Relaxed structures from a DFT study of gaseous Ga(allyl)Me; name: (allyl)(methyl)gallium

They can include metastable forms and fragments. An ion may have rearranged or come apart. Learned potentials proposed many of the starting structures.

The neutral form of Ga(allyl)Me (4 C, 1 Ga and 8 H atoms, doublet), relaxed in ωB97X-D3(BJ):
13
pbc="F F F"
Ga -0.129 -1.498 0.521
C -1.383 0.086 0.501
C -0.416 1.174 0.169
C 0.363 1.818 1.053
H -2.159 -0.045 -0.269
H -1.856 0.217 1.484
H -0.28 1.395 -0.898
H 0.277 1.633 2.131
H 1.091 2.568 0.731
C 0.966 -1.809 -1.116
H 0.32 -1.753 -2.008
H 1.721 -1.009 -1.19
H 1.484 -2.778 -1.108

The cation of Ga(allyl)Me (4 C, 1 Ga and 8 H atoms, charge +1, singlet), relaxed in ωB97X-D3(BJ):
13
pbc="F F F"
Ga -0.234 -0.838 -0.547
C -1.631 0.222 0.231
C -0.745 1.422 0.532
C 0.356 1.332 1.295
H -2.453 0.434 -0.466
H -2.045 -0.254 1.133
H -0.995 2.372 0.045
H 0.624 0.402 1.82
H 1 2.196 1.483
C 1.306 -1.7 -1.277
H 1.01 -2.63 -1.784
H 1.793 -1.025 -1.998
H 2.014 -1.933 -0.466

The anion of Ga(allyl)Me (4 C, 1 Ga and 8 H atoms, charge -1, singlet), relaxed in ωB97X-D3(BJ):
13
pbc="F F F"
Ga 0.1 -1.513 0.868
C -1.37 0.039 0.458
C -0.373 1.053 0.148
C 0.36 1.785 1.031
H -2.019 -0.24 -0.386
H -1.936 0.207 1.385
H -0.081 1.126 -0.91
H 0.151 1.756 2.107
H 1.175 2.434 0.692
C 0.875 -1.646 -1.075
H 0.111 -1.479 -1.86
H 1.67 -0.887 -1.213
H 1.337 -2.637 -1.244
